Relaxed structures: amorphous As17P8Se75

A learned potential made each cell by melting and quenching, and DFT then relaxed it at 0 K.

A cell of the glass, with its volume free (As16P8Se73), relaxed in r2SCAN+rVV10:
97
Lattice="14.2409 0 0 0 14.2409 0 0 0 14.2409" pbc="T T T"
Se 3.363 6.409 0.211
Se 11.515 9.791 0.44
Se 4.8 10.434 0.491
P 12.449 5.519 0.641
As 5.404 5.183 0.692
P 12.786 11.734 0.713
Se 13.582 3.612 0.803
Se 3.253 13.725 0.936
As 10.634 0.109 1.052
Se 7.019 12.833 1.23
P 9.735 3.341 1.407
Se 10.464 5.477 1.748
Se 5.964 7.383 1.66
Se 13.578 7.121 1.778
Se 0.384 10.875 1.762
Se 7.593 10.753 2.134
Se 3.583 1.55 2.244
As 2.285 5.464 2.227
Se 8.537 0.02 2.256
Se 7.752 3.731 2.426
Se 11.842 12.753 2.503
Se 10.966 1.972 2.729
Se 7.957 7.465 2.943
Se 4.136 4.274 3.321
Se 0.149 1.372 3.89
Se 2.421 0.743 4.09
Se 2.444 7.083 4.067
Se 3.51 11.061 4.058
As 0.68 3.705 4.154
As 13.374 6.755 4.244
Se 12.655 4.471 4.441
Se 11.229 7.856 4.437
Se 7.205 11.119 4.469
Se 5.321 12.443 4.576
As 8.693 3.777 4.686
Se 13.464 10.159 4.67
Se 7.409 7.327 5.202
Se 7.754 1.648 5.414
Se 14.173 12.265 5.417
As 3.495 5.378 5.461
Se 5.44 2.039 5.619
Se 6.93 5.053 5.689
Se 10.289 10.917 5.88
Se 2.896 10.107 6.122
Se 1.715 3.959 6.292
As 11.922 9.253 6.316
P 1.658 11.859 6.823
Se 2.63 13.778 7.074
Se 10.816 5.613 7.227
Se 8.773 9.848 7.323
Se 9.94 0.548 7.528
Se 0.168 7.335 7.626
Se 7.928 13.417 7.744
Se 4.999 2.12 7.93
Se 2.481 7.145 7.989
Se 11.691 13.456 8.28
Se 5.87 8.974 8.442
Se 12.203 4.212 8.452
Se 0.635 11.341 8.729
Se 5.455 4.258 8.847
Se 9.437 6.715 8.888
As 7.805 3.447 9.034
As 8.613 11.567 9.072
Se 6.19 11.131 9.259
As 13.447 6.078 9.526
As 3.797 13.497 9.545
Se 1.016 4.558 9.95
Se 2.973 1.434 10.225
Se 13.513 1.436 10.181
Se 2.459 11.549 10.196
Se 6.272 7.547 10.307
P 11.703 0.056 10.405
Se 9.009 4.994 10.41
As 2.511 6.55 10.444
Se 7.549 1.972 10.906
Se 12.173 10.635 11.143
Se 0.932 7.944 11.263
Se 13.136 12.761 11.361
Se 4.695 8.431 11.794
As 5.645 3.102 11.903
Se 9.379 8.979 11.905
Se 4.975 13.009 11.911
P 2.305 1.111 12.393
Se 13.198 2.304 12.437
As 0.291 4.26 12.707
Se 6.612 5.164 12.827
P 10.61 10.65 12.814
Se 12.203 6.155 12.878
As 6.281 9.951 12.867
Se 9.661 12.528 13.038
Se 2.59 3.185 13.2
P 4.158 0.284 13.292
Se 2.874 10.872 13.355
Se 9.508 2.702 13.673
Se 7.942 8.358 13.719
Se 5.84 1.646 13.919
Se 1.153 9.537 14.185

A cell of the glass, with its volume free (As18P8Se77), relaxed in r2SCAN+rVV10:
103
Lattice="14.4677 0 0 0 14.4677 0 0 0 14.4677" pbc="T T T"
P 14.172 1.799 -0.001
Se 7.529 5.376 0.303
Se 1.338 3.298 0.488
Se 12.416 3.097 0.564
Se 5.864 11.877 0.668
Se 2.356 12.101 0.713
Se 9.527 8.958 0.945
Se 8.791 13.938 0.994
Se 12.478 6.924 1.103
Se 14.365 0.047 1.231
As 8.505 1.824 1.188
Se 6.071 1.808 1.31
Se 11.117 14.085 1.431
Se 5.736 8.47 1.472
As 2.784 9.848 1.464
Se 0.379 9.614 1.779
As 14.095 4.207 1.958
Se 10.755 5.524 2.034
P 6.585 6.581 1.983
Se 2.054 6.522 2.552
Se 5.13 5.172 3.028
As 12.577 11.581 3.143
Se 8.337 6.857 3.47
Se 5.831 1.408 3.631
As 0.38 7.96 3.561
Se 0.386 12.263 3.732
Se 11.36 13.567 3.731
Se 4.345 14.027 3.718
Se 14.075 2.63 3.796
As 3.967 7.145 3.895
Se 8.719 3.269 4
As 7.144 10.052 4.035
As 11.857 5.374 4.221
Se 3.169 3.019 4.442
Se 7.743 13.135 4.521
Se 10.968 3.122 4.609
Se 12.042 9.943 4.827
Se 4.95 10.649 4.895
Se 1.851 9.238 5.049
Se 1.105 3.904 5.089
Se 6.964 7.879 5.081
Se 0.178 14.064 5.24
As 5.508 12.904 5.516
Se 8.491 11.232 5.667
Se 10.554 6.705 5.783
Se 7.574 4.177 5.932
Se 3.544 6.153 6.17
As 3.002 1.243 6.394
P 1.998 7.697 6.695
Se 5.372 1.704 6.854
Se 11.881 11.182 6.857
Se 0.04 6.897 6.981
Se 12.453 0.578 7.134
As 9.546 4.865 7.057
As 0.72 12.654 7.176
Se 3.004 13.101 7.505
Se 8.514 0.018 7.647
Se 8.75 9.072 8.346
As 6.109 0.016 8.412
Se 2.72 2.571 8.432
Se 8.004 6.119 8.449
As 5.142 8.833 8.407
Se 2.658 8.901 8.495
Se 12.314 9.519 8.461
Se 11.392 2.147 8.577
Se 0.416 3.068 8.637
Se 14.098 14.216 8.758
Se 5.521 11.207 8.857
P 9.504 1.144 9.295
As 1.099 5.272 9.295
P 9.582 7.313 9.605
Se 9.176 11.036 9.565
Se 8.096 2.816 9.826
Se 14.06 10.208 9.833
Se 13.426 6.017 10.12
P 7.093 10.701 10.427
Se 6.429 1.272 10.467
Se 5.602 8.246 10.741
Se 1.568 12.95 10.748
Se 3.377 0.068 10.915
Se 12.488 11.612 11.047
Se 3.997 6.49 11.089
Se 9.855 14.275 11.086
Se 5.431 4.698 11.535
Se 1.628 4.605 11.7
Se 8.67 7.359 11.692
Se 6.977 12.354 11.98
P 14.087 5.434 12.242
Se 14.131 1.302 12.287
Se 1.498 8.98 12.419
Se 10.581 1.518 12.547
Se 10.577 6.422 12.738
As 0.685 13.619 12.976
Se 13.325 12.007 13.138
Se 3.922 0.061 13.218
Se 8.608 2.54 13.298
Se 14.466 7.399 13.376
As 4.094 12.101 13.504
P 7.097 10.7 13.585
Se 5.544 4.371 13.834
Se 3.314 8.644 13.867
As 11.369 8.366 13.976
Se 9.227 11.045 14.358

A cell of the glass, with its volume free (As16P8Se73), relaxed in r2SCAN+rVV10:
97
Lattice="14.0674 0 0 0 14.0674 0 0 0 14.0674" pbc="T T T"
Se 5.33 2.431 0.058
Se 5.595 5.655 0.487
As 12.461 7.676 0.489
P 5.493 7.778 0.545
Se 0.221 9.272 0.477
Se 0.218 0.499 0.899
Se 12.347 3.892 0.919
Se 7.259 9.155 0.988
Se 9.581 12.074 1.044
Se 8.652 1.515 1.76
Se 2.122 4.716 1.823
As 2.242 1.357 1.876
As 12.42 1.656 1.914
Se 3.197 13.215 1.904
Se 3.854 8.247 2.022
Se 9.211 6.176 2.288
Se 6.726 2.426 2.751
Se 0.573 6.151 2.833
Se 11.96 8.317 2.805
As 8.59 13.393 2.826
As 0.021 9.477 2.897
Se 4.566 10.338 2.892
P 6.776 9.873 3.081
As 12.672 4.71 3.166
Se 13.24 11.743 3.188
Se 3.945 4.53 3.303
As 9.682 4.272 3.712
As 10.971 11.229 3.712
Se 4.717 13.555 3.656
Se 13.475 2.58 3.906
Se 9.017 7.762 4.068
Se 10.566 13.558 4.244
Se 6.696 7.963 4.339
Se 7.536 3.617 4.638
Se 3.013 3.432 5.242
Se 2.257 11.102 5.22
Se 2.335 7.421 5.254
Se 1.565 0.326 5.669
As 3.579 13.053 5.733
Se 9.912 5.443 5.82
Se 11.383 10.342 5.984
Se 12.847 6.97 6.164
As 0.419 12.322 6.245
Se 7.749 11.284 6.272
P 9.267 9.6 6.406
Se 13.733 4.807 6.608
Se 0.609 8.404 6.617
Se 7.929 0.529 6.664
Se 4.074 7.969 6.715
Se 10.395 3.292 6.766
Se 4.465 4.28 6.852
Se 7.148 6.207 7.668
P 12.234 3.78 8.006
P 3.593 6.131 7.978
Se 13.093 1.796 8.102
As 7.327 2.385 8.059
As 8.236 12.729 8.188
Se 5.279 1.068 8.439
Se 1.327 12.079 8.522
Se 9.478 9.236 8.637
Se 9.086 6.85 8.714
Se 11.691 12.21 8.75
Se 2.036 2.275 9.019
Se 12.812 8.903 9.286
Se 5.369 6.151 9.364
Se 6.144 12.654 9.422
Se 0.564 7.533 9.656
Se 11.718 4.855 9.777
As 13.577 11.231 9.872
Se 8.681 1.887 10.008
Se 4.161 2.225 10.189
Se 3.542 10.255 10.219
Se 6.828 10.344 10.34
As 0.729 4.12 10.371
As 0.7 0.654 10.529
Se 11.198 13.699 10.668
P 7.499 3.358 11.321
Se 2.966 4.885 11.335
Se 9.668 12.11 11.474
Se 2.738 13.679 11.502
Se 1.672 10.09 11.608
Se 10.138 7.468 11.736
Se 13.921 6.415 11.754
P 5.152 10.319 11.823
Se 0.055 2.483 12.012
Se 13.458 12.8 12.209
Se 6.482 1.501 12.253
Se 5.179 8.092 12.397
Se 8.297 6.31 12.705
P 1.56 12.181 12.663
Se 9.031 4.048 12.874
Se 1.888 6.291 12.916
Se 10.624 1.055 12.996
Se 4.917 11.743 13.338
As 8.868 13.58 13.286
Se 10.848 8.996 13.368
Se 2.999 2.365 13.804

A cell of the glass, with its volume free (As18P8Se77), relaxed in r2SCAN+rVV10:
103
Lattice="14.4161 0 0 0 14.4161 0 0 0 14.4161" pbc="T T T"
P 7.322 6.814 0.156
Se 13.292 11.125 0.184
Se 7.027 3.331 0.334
Se 7.682 11.586 0.295
Se 11.185 7.962 0.438
Se 5.699 5.241 0.547
Se 10.42 5.719 0.72
Se 2.972 0.312 0.778
Se 5.584 12.561 0.892
As 0.946 11.959 1.052
Se 1.416 4.432 1.375
Se 12.372 4.665 1.437
Se 10.955 13.715 1.439
Se 6.5 8.18 1.755
As 8.257 9.844 1.866
Se 11.857 1.396 2.051
Se 1.328 9.992 2.369
Se 3.162 3.345 2.598
Se 7.547 14.401 2.797
Se 14.031 1.021 2.883
As 3.668 10.26 2.933
Se 2.955 6.804 3.025
As 5.275 0.49 3.504
Se 7.278 10.708 3.855
Se 10.14 8.162 4.065
Se 8.892 1.383 4.169
Se 3.029 12.116 4.341
Se 7.915 5.052 4.381
As 3.098 4.838 4.481
Se 3.501 8.507 4.617
Se 6.385 6.792 4.651
Se 13.522 12.426 4.658
Se 11.651 5.115 4.818
Se 10.145 11.705 4.799
Se 0.777 4.307 4.986
Se 5.067 13.035 5.029
Se 5.663 2.194 5.136
Se 14.097 7.575 5.065
As 13.695 0.408 5.196
As 8.897 9.709 5.438
Se 11.448 2.892 5.496
As 9.644 6.285 5.53
Se 1.62 0.608 5.578
Se 7.627 1.279 6.11
P 11.951 11.847 6.128
Se 0.172 9.539 6.191
As 0.783 6.063 6.607
Se 5.994 6.74 7.049
Se 5.841 9.121 7.233
Se 12.59 10.053 7.349
Se 11.349 13.391 7.599
Se 3.59 2.853 7.723
Se 11.618 2.528 7.862
Se 3.606 11.854 7.904
As 1.51 0.504 8.024
Se 13.289 5.462 8.009
Se 7.567 12.304 8.107
P 13.769 3.266 8.226
Se 2.803 8.501 8.197
Se 3.781 14.213 8.303
Se 8.991 4.515 8.383
Se 9.775 7.926 8.361
Se 0.467 12.684 8.4
Se 2.343 4.201 9.058
P 13.018 13.614 9.281
As 8.014 6.509 9.421
As 4.825 8.844 9.481
Se 5.944 4.238 9.605
Se 1.328 7.397 9.583
P 7.626 10.543 9.655
Se 6.991 0.84 9.837
Se 9.766 9.771 9.822
P 8.583 13.55 9.759
Se 4.363 11.147 10.045
As 10.453 4.421 10.285
Se 4.211 5.438 10.418
Se 13.703 2.859 10.49
As 1.657 2.188 10.727
Se 14.404 9.031 10.739
Se 12.595 11.949 10.779
Se 10.081 2.239 11.411
Se 7.951 12.042 11.372
Se 9.126 5.965 11.522
P 7.895 1.805 11.679
Se 4.452 14.208 12.04
Se 0.788 0.052 12.129
Se 6.498 3.466 12.201
Se 3.321 8.604 12.182
As 13.804 7.253 12.269
Se 11.184 13.006 12.342
Se 2.227 3.512 12.631
Se 11.669 8.353 12.607
Se 6.939 8.057 12.653
Se 5.218 9.589 13.162
P 2.582 13.831 13.213
Se 8.076 0.362 13.331
Se 2.343 11.608 13.466
Se 13.234 4.146 13.659
Se 2.502 6.961 13.681
As 5.52 0.358 14.209
As 12.694 13.428 14.196
As 0.684 2.685 14.284
Se 0.456 7.889 14.344

A cell of the glass, with its volume free (As16P8Se73), relaxed in r2SCAN+rVV10:
97
Lattice="14.1797 0 0 0 14.1797 0 0 0 14.1797" pbc="T T T"
Se 1.41 8.579 0.003
Se 11.878 11.775 0.018
Se 3.586 1.358 0.132
Se 11.243 2.099 0.094
Se 13.67 13.378 0.245
As 8.012 9.562 0.368
Se 2.349 5.038 0.561
As 11.412 7.961 0.586
Se 1.461 12.181 0.667
Se 13.286 2.999 0.8
Se 8.421 5.945 1.162
As 3.739 8.451 1.41
Se 8.291 11.722 1.456
As 10.616 11.679 2.163
Se 5.39 3.78 2.338
Se 13.323 6.114 2.27
As 3.265 0.814 2.441
Se 2.851 6.411 2.383
Se 8.52 2.575 2.573
Se 10.141 8.044 2.699
Se 6.038 8.156 2.723
Se 13.932 1.85 2.772
Se 10.373 14.033 2.784
Se 5.551 0.11 2.952
As 9.498 4.761 2.995
Se 3.374 3.078 3.284
Se 3.092 11.309 3.561
Se 13.76 12.258 3.657
P 13.441 7.502 3.831
Se 1.212 8.695 3.866
Se 11.892 9.154 3.859
P 6.807 3.142 3.995
Se 13.041 2.868 4.65
Se 7.784 5.135 4.648
P 9.147 13.433 4.633
Se 5.714 8.605 4.96
As 1.07 10.904 4.989
Se 6.331 10.903 5.198
P 4.385 11.922 5.246
Se 4.904 14.111 5.207
Se 0.408 4.536 5.424
Se 10.53 11.862 5.605
Se 12.617 12.984 5.6
Se 13.205 6.363 5.836
Se 9.645 1.038 5.999
Se 4.363 4.616 6.189
Se 9.567 7.425 6.611
Se 1.146 0.504 6.829
Se 5.18 2.605 7.058
Se 2.694 8.029 7.211
Se 3.301 11.837 7.271
Se 13.511 10.045 7.393
Se 9.592 4.165 7.534
Se 5.626 6.151 7.472
As 8.477 9.366 7.459
Se 8 0.649 7.669
Se 12.944 2.883 8.057
P 8.047 12.578 8.129
P 13.979 0.887 8.411
As 0.522 8.116 8.359
P 10.146 6.198 8.457
Se 4.959 10.929 8.668
Se 3.755 1.793 8.759
Se 10.337 10.078 8.765
Se 12.345 13.509 8.75
As 3.938 7.01 9.007
Se 7.119 8.303 9.144
As 14.073 11.746 9.117
As 10.788 2.851 9.187
Se 2.458 5.119 9.275
Se 6.187 12.75 9.477
Se 9.527 12.09 9.783
Se 8.693 6.847 10.131
Se 12.17 7.841 10.212
Se 1.402 9.159 10.366
Se 0.822 0.906 10.473
As 13.066 5.603 10.616
Se 4.746 2.542 10.708
Se 10.927 4.511 10.991
Se 12.726 11.128 11.013
Se 3.245 4.375 11.323
Se 9.534 0.899 11.37
Se 13.365 2.174 11.522
P 13.586 9.065 11.562
Se 3.61 13.029 11.776
Se 5.236 8.894 12.178
As 11.756 0.56 12.408
Se 6.637 10.7 12.922
Se 2.474 11.244 12.919
Se 13.473 5.745 12.973
As 1.628 6.597 12.992
Se 8.618 13.725 13.187
Se 10.059 9.44 13.284
Se 6.669 0.803 13.703
As 4.775 13.471 13.849
Se 5.083 7.349 13.895
Se 10.416 5.85 14.083

A cell of the glass, with its volume free (As18P8Se77), relaxed in r2SCAN+rVV10:
103
Lattice="14.414 0 0 0 14.414 0 0 0 14.414" pbc="T T T"
Se 0.883 5.867 0.145
P 4.431 0.774 0.311
P 14.018 11.23 0.334
Se 6.713 0.996 0.71
Se 10.518 0.211 1.101
Se 1.669 10.626 1.096
Se 12.7 1.264 1.218
Se 1.561 2.45 1.211
Se 3.872 2.796 1.175
As 10.852 10.457 1.301
Se 3.469 13.578 1.403
Se 8.189 5.288 2.12
Se 2.277 6.292 2.053
Se 12.308 3.311 2.267
Se 11.974 6.887 2.287
Se 12.902 11.327 2.303
Se 6.157 8.129 2.577
Se 9.129 11.66 2.575
Se 10.412 8.551 2.787
Se 1.053 7.966 3.097
Se 1.278 1.305 3.23
Se 8.636 3.293 3.282
Se 4.489 11.119 3.541
Se 5.591 0.911 3.658
As 10.565 13.116 3.826
Se 5.197 4.634 3.896
As 7.025 6.32 3.952
Se 13.573 6.912 4.026
As 0.694 3.318 4.426
P 5.65 9.513 4.356
Se 12.683 2.995 4.579
As 1.964 12.513 4.599
P 6.938 13.706 4.586
As 6.643 2.898 4.671
Se 8.984 0.336 4.779
Se 14.145 13.427 5.022
Se 4.465 7.88 5.405
Se 12.201 10.306 5.484
Se 7.277 10.365 5.503
Se 1.397 10.384 5.551
Se 9.757 5.82 6.048
Se 8.723 8.141 5.961
Se 10.634 11.977 6.016
As 13.938 11.569 6.59
Se 2.897 13.678 6.55
Se 1.109 2.55 6.668
Se 3.458 3.198 6.715
Se 6.493 13.906 6.837
As 4.717 12.201 7.033
Se 10.672 2.865 7.483
Se 13.623 5.04 7.678
Se 6.206 5.484 7.652
Se 2.444 6.788 7.701
As 4.11 8.526 7.691
Se 8.323 3.012 7.861
Se 9.745 9.086 7.917
As 8.58 5.389 8.077
Se 13.115 0.553 8.236
Se 0.792 8.451 8.255
Se 4.261 1.968 8.464
Se 12.05 6.639 8.508
As 10.739 0.764 8.579
P 9.06 12.19 8.716
Se 5.893 7.443 8.921
Se 7.989 10.203 9.026
Se 4.254 12.499 9.418
Se 12.938 9.861 9.534
Se 0.453 4.686 9.645
Se 7.772 13.674 9.825
Se 0.85 12.914 9.876
As 13.732 7.622 9.973
Se 3.862 3.639 10.189
Se 10.807 12.201 10.228
P 13.547 14.285 10.375
Se 5.18 10.597 10.534
P 13.345 3.249 10.607
Se 10.651 1.544 10.893
Se 0.401 1.623 11.216
Se 8.812 7.869 11.321
As 14.016 11.242 11.319
Se 7.139 2.401 11.502
Se 1.861 10.337 11.492
As 9.647 13.88 11.515
As 8.364 5.559 11.568
As 3.192 6.974 11.623
As 4.861 2.956 12.216
P 5.855 11.583 12.516
Se 3.907 0.612 12.576
Se 1.503 8.311 12.711
Se 13.132 3.92 12.793
Se 11.809 5.854 12.797
Se 7.315 0.507 12.891
Se 2.323 5.067 12.893
Se 6.281 5.487 12.911
Se 5.175 7.576 12.968
Se 8.007 10.992 12.998
Se 8.418 8.749 13.512
Se 9.707 5.163 13.572
Se 13.073 9.672 13.552
Se 14.406 13.141 13.79
Se 10.772 13.188 13.784
As 2.705 12.037 13.857
Se 4.683 10.456 14.039
